Relaxed surfaces of Cu26Na3 (P21/m)

Miller indices refer to the conventional cell with roughly a = 4.3 Å, b = 5.0 Å, c = 36.3 Å, beta = 90.0°. A slab's termination, or an adsorbate's site, needn't be the most stable one. Unless it was free, the lattice is the bulk crystal's, which may come from another functional.

A (10-1) slab (156 Cu and 18 Na atoms), relaxed in r2SCAN+rVV10 with the first 64 atoms held:
174
Lattice="5.0217 0 0 0 36.4414 0 0 0 27.6159" pbc="T T F"
Cu 1.255 24.188 11.493
Cu 3.766 24.184 11.541
Cu 1.255 10.582 11.572
Cu 3.766 10.588 11.577
Cu 0 28.353 11.725
Cu 2.511 28.353 11.725
Cu 1.255 32.535 11.932
Cu 3.766 32.533 11.932
Cu 0 0.273 12.137
Cu 2.511 0.273 12.137
Cu 1.255 4.454 12.343
Cu 3.766 4.452 12.343
Cu 0 8.634 12.55
Cu 2.511 8.634 12.55
Cu 1.255 12.804 12.734
Cu 1.255 26.399 12.698
Cu 3.766 26.405 12.703
Cu 3.766 12.799 12.782
Na 1.255 21.779 12.892
Cu 0 30.58 12.906
Cu 2.51 30.58 12.906
Cu 1.255 34.761 13.115
Cu 3.766 34.76 13.115
Na 3.766 18.632 13.213
Cu 0 2.499 13.317
Cu 2.511 2.499 13.317
Cu 1.255 6.68 13.526
Cu 3.766 6.681 13.525
Na 1.255 15.488 13.587
Cu 0.003 10.855 13.735
Cu 2.508 10.855 13.735
Cu 0 24.441 13.677
Cu 2.511 24.441 13.677
Cu 1.255 28.625 13.882
Cu 3.766 28.629 13.881
Cu 0 32.807 14.09
Cu 2.511 32.807 14.09
Cu 1.255 0.546 14.295
Cu 3.766 0.546 14.294
Cu 0 4.726 14.5
Cu 2.511 4.726 14.5
Cu 1.255 8.904 14.708
Cu 3.766 8.908 14.708
Cu 0 13.092 14.912
Cu 2.511 13.092 14.912
Cu 2.514 26.678 14.855
Cu 5.019 26.678 14.855
Na 3.766 22.046 15.002
Cu 1.255 30.852 15.064
Cu 3.766 30.853 15.064
Cu 0 35.034 15.272
Cu 2.511 35.034 15.272
Na 1.255 18.901 15.377
Cu 1.255 2.773 15.475
Cu 3.766 2.772 15.474
Cu 0 6.953 15.683
Cu 2.511 6.953 15.683
Na 3.766 15.754 15.697
Cu 1.255 24.734 15.807
Cu 1.255 11.128 15.887
Cu 3.766 11.134 15.891
Cu 3.766 24.73 15.856
Cu 0 28.899 16.039
Cu 2.511 28.899 16.039
Na 1.255 24.086 6.601
Cu 0 27.815 7.485
Cu 2.511 27.815 7.485
Cu 1.255 32.004 7.695
Cu 3.766 32.005 7.695
Cu 0 36.166 7.905
Cu 2.511 36.166 7.905
Cu 1.255 3.892 8.115
Cu 3.766 3.891 8.115
Cu 2.512 8.047 8.328
Cu 5.021 8.047 8.328
Cu 3.766 25.863 8.314
Na 3.766 17.839 8.383
Cu 1.255 25.963 8.456
Cu 2.513 30.056 8.52
Cu 5.02 30.056 8.52
Cu 1.255 12.097 8.598
Cu 3.766 12.247 8.62
Cu 1.255 34.222 8.743
Cu 3.766 34.223 8.743
Na 1.255 14.811 8.759
Cu 0 1.946 8.949
Cu 2.511 1.946 8.949
Cu 1.255 6.11 9.161
Cu 3.766 6.109 9.161
Cu 2.528 10.251 9.394
Cu 5.004 10.251 9.394
Cu 0 24.046 9.38
Cu 2.511 24.046 9.38
Cu 3.766 28.127 9.556
Cu 1.255 28.164 9.575
Cu 2.511 32.291 9.773
Cu 5.021 32.291 9.773
Cu 1.255 0.02 9.982
Cu 3.766 0.02 9.982
Cu 0 4.188 10.19
Cu 2.511 4.188 10.19
Na 3.766 21.522 10.212
Cu 3.766 8.345 10.409
Cu 1.255 8.353 10.403
Cu 0.006 12.56 10.639
Cu 2.505 12.56 10.639
Cu 2.523 26.184 10.566
Cu 5.009 26.184 10.566
Cu 1.255 30.328 10.743
Cu 3.766 30.316 10.737
Na 1.255 18.313 10.867
Cu 0 34.492 10.95
Cu 2.511 34.492 10.95
Cu 1.255 2.225 11.155
Cu 3.766 2.225 11.155
Na 3.766 15.199 11.216
Cu 0.001 6.398 11.367
Cu 2.51 6.398 11.367
Cu 3.766 33.088 16.25
Cu 1.255 33.087 16.25
Cu 0 0.817 16.457
Cu 2.511 0.817 16.457
Cu 1.255 4.994 16.662
Cu 3.766 4.99 16.661
Cu 0.002 9.151 16.862
Cu 2.509 9.151 16.862
Cu 1.255 13.379 17.026
Cu 1.255 26.961 17.006
Cu 3.766 26.973 17.017
Cu 3.766 13.31 17.066
Cu 2.512 31.131 17.21
Cu 5.02 31.131 17.21
Na 1.255 22.337 17.388
Cu 1.255 35.293 17.428
Cu 3.766 35.292 17.428
Cu 0 3.022 17.632
Cu 2.511 3.022 17.632
Na 3.766 19.237 17.745
Cu 1.255 7.193 17.847
Cu 3.766 7.181 17.842
Cu 2.517 24.97 17.942
Cu 5.016 24.97 17.942
Cu 0.013 11.317 18.027
Cu 2.498 11.317 18.027
Cu 1.255 29.217 18.216
Cu 3.766 29.211 18.227
Na 1.255 16.032 18.396
Cu 0 33.365 18.457
Cu 2.511 33.365 18.457
Cu 1.255 1.089 18.663
Cu 3.766 1.089 18.663
Cu 0.001 5.254 18.87
Cu 2.51 5.254 18.87
Cu 1.255 9.428 19.102
Cu 3.766 9.393 19.061
Cu 0.017 27.319 19.133
Cu 2.494 27.319 19.133
Cu 0.001 13.5 19.167
Cu 2.51 13.5 19.167
Cu 1.255 31.424 19.29
Cu 3.766 31.424 19.291
Cu 0 35.589 19.505
Cu 2.511 35.589 19.505
Cu 1.255 3.309 19.709
Cu 3.766 3.31 19.708
Cu 0.001 7.469 19.925
Cu 2.51 7.469 19.925
Na 3.766 22.759 19.853
Cu 1.255 25.348 19.951
Cu 3.766 25.487 19.967
Cu 3.766 11.582 20.1
Cu 1.255 11.665 20.169
Na 1.255 19.726 20.236
Na 3.766 13.832 21.753

A (10-1) slab (156 Cu and 18 Na atoms), relaxed in r2SCAN+rVV10 with the first 62 atoms held:
174
Lattice="5.0217 0 0 0 36.4414 0 0 0 27.5589" pbc="T T F"
Cu 1.255 33.081 11.519
Cu 3.766 33.079 11.52
Cu 0 0.819 11.725
Cu 2.511 0.819 11.725
Cu 1.255 5 11.93
Cu 3.766 4.998 11.93
Cu 0 9.18 12.137
Cu 2.511 9.18 12.137
Cu 1.255 13.35 12.321
Cu 1.255 26.945 12.286
Cu 3.766 26.951 12.29
Cu 3.766 13.345 12.369
Na 1.255 22.325 12.479
Cu 0 31.126 12.494
Cu 2.51 31.126 12.494
Cu 1.255 35.307 12.703
Cu 3.766 35.306 12.702
Na 3.766 19.178 12.8
Cu 0 3.045 12.904
Cu 2.511 3.045 12.904
Cu 1.255 7.226 13.113
Cu 3.766 7.227 13.113
Na 1.255 16.033 13.174
Cu 0.003 11.401 13.322
Cu 2.508 11.401 13.322
Cu 0 24.987 13.264
Cu 2.511 24.987 13.264
Cu 1.255 29.171 13.469
Cu 3.766 29.175 13.468
Cu 0 33.353 13.677
Cu 2.511 33.353 13.677
Cu 1.255 1.092 13.883
Cu 3.766 1.092 13.881
Cu 0 5.272 14.087
Cu 2.511 5.272 14.087
Cu 1.255 9.45 14.296
Cu 3.766 9.454 14.295
Cu 2.514 27.224 14.442
Cu 5.019 27.224 14.442
Cu 0 13.638 14.5
Cu 2.511 13.638 14.5
Na 3.766 22.592 14.59
Cu 1.255 31.398 14.651
Cu 3.766 31.399 14.651
Cu 0 35.58 14.86
Cu 2.511 35.58 14.86
Na 1.255 19.447 14.964
Cu 1.255 3.319 15.062
Cu 3.766 3.318 15.061
Cu 0 7.499 15.27
Cu 2.511 7.499 15.27
Na 3.766 16.3 15.285
Cu 1.255 25.28 15.395
Cu 3.766 25.275 15.443
Cu 1.255 11.674 15.474
Cu 3.766 11.68 15.479
Cu 0 29.445 15.627
Cu 2.511 29.445 15.627
Cu 1.255 33.627 15.834
Cu 3.766 33.625 15.834
Cu 0 1.365 16.039
Cu 2.511 1.365 16.039
Na 1.255 24.277 6.409
Cu 0 0.253 7.517
Cu 2.511 0.253 7.517
Cu 1.255 4.436 7.703
Cu 3.766 4.435 7.703
Cu 2.512 8.587 7.912
Cu 5.021 8.587 7.912
Na 3.766 18.371 7.971
Cu 3.766 26.42 8.004
Cu 1.255 26.506 8.075
Cu 1.255 12.637 8.188
Cu 3.766 12.786 8.21
Cu 2.512 30.614 8.251
Cu 5.02 30.614 8.251
Na 1.255 15.35 8.354
Cu 1.255 34.762 8.391
Cu 3.766 34.763 8.391
Cu 0 2.49 8.534
Cu 2.511 2.49 8.534
Cu 1.255 6.653 8.748
Cu 3.766 6.652 8.748
Cu 2.529 10.79 8.979
Cu 5.004 10.79 8.979
Cu 0 24.587 9.004
Cu 2.511 24.587 9.004
Cu 1.255 28.691 9.117
Cu 3.766 28.656 9.075
Cu 2.512 32.834 9.308
Cu 5.021 32.834 9.308
Cu 1.255 0.574 9.582
Cu 3.766 0.574 9.582
Cu 0 4.734 9.778
Cu 2.511 4.734 9.778
Na 3.766 22.059 9.793
Cu 1.255 8.891 9.987
Cu 3.766 8.885 9.994
Cu 2.524 26.766 10.149
Cu 5.009 26.766 10.149
Cu 0.006 13.098 10.229
Cu 2.505 13.098 10.229
Cu 1.255 30.898 10.334
Cu 3.766 30.887 10.329
Na 1.255 18.847 10.454
Cu 0 35.029 10.544
Cu 2.511 35.029 10.544
Cu 1.255 2.774 10.743
Cu 3.766 2.774 10.743
Na 3.766 15.74 10.805
Cu 0.001 6.942 10.954
Cu 2.51 6.942 10.954
Cu 3.766 24.707 11.148
Cu 1.255 24.771 11.109
Cu 1.255 11.113 11.153
Cu 3.766 11.123 11.163
Cu 2.513 28.929 11.315
Cu 5.02 28.929 11.315
Cu 1.255 5.54 16.249
Cu 3.766 5.535 16.247
Cu 0.002 9.695 16.449
Cu 2.509 9.695 16.449
Cu 1.255 13.921 16.614
Cu 1.255 27.501 16.602
Cu 3.766 27.511 16.612
Cu 3.766 13.855 16.653
Cu 2.512 31.68 16.809
Cu 5.021 31.68 16.809
Na 1.255 22.887 16.966
Cu 1.255 35.865 17.016
Cu 3.766 35.865 17.016
Cu 0 3.568 17.219
Cu 2.511 3.568 17.219
Na 3.766 19.775 17.313
Cu 1.255 7.736 17.435
Cu 3.766 7.724 17.43
Cu 2.517 25.528 17.536
Cu 5.016 25.528 17.536
Cu 0.013 11.861 17.613
Cu 2.498 11.861 17.613
Cu 1.255 29.739 17.769
Cu 3.766 29.733 17.777
Na 1.255 16.572 17.971
Cu 0 33.885 17.973
Cu 2.511 33.885 17.973
Cu 1.255 1.626 18.245
Cu 3.766 1.626 18.245
Cu 0.001 5.796 18.458
Cu 2.51 5.796 18.458
Cu 3.766 9.935 18.646
Cu 1.255 9.971 18.688
Cu 0 14.041 18.756
Cu 2.511 14.041 18.756
Cu 0.018 27.834 18.785
Cu 2.493 27.834 18.785
Cu 1.255 31.977 19.02
Cu 3.766 31.976 19.02
Cu 0 36.143 19.167
Cu 2.511 36.143 19.167
Cu 1.255 3.851 19.296
Cu 3.766 3.851 19.295
Na 3.766 23.275 19.42
Cu 0.001 8.013 19.512
Cu 2.51 8.013 19.512
Cu 1.255 25.838 19.556
Cu 3.766 25.987 19.577
Cu 3.766 12.122 19.686
Cu 1.255 12.207 19.757
Na 1.255 20.255 19.792
Cu 0.001 30.04 19.85
Cu 2.51 30.04 19.85
Cu 1.255 34.21 20.037
Cu 3.766 34.21 20.036
Na 3.766 14.356 21.35
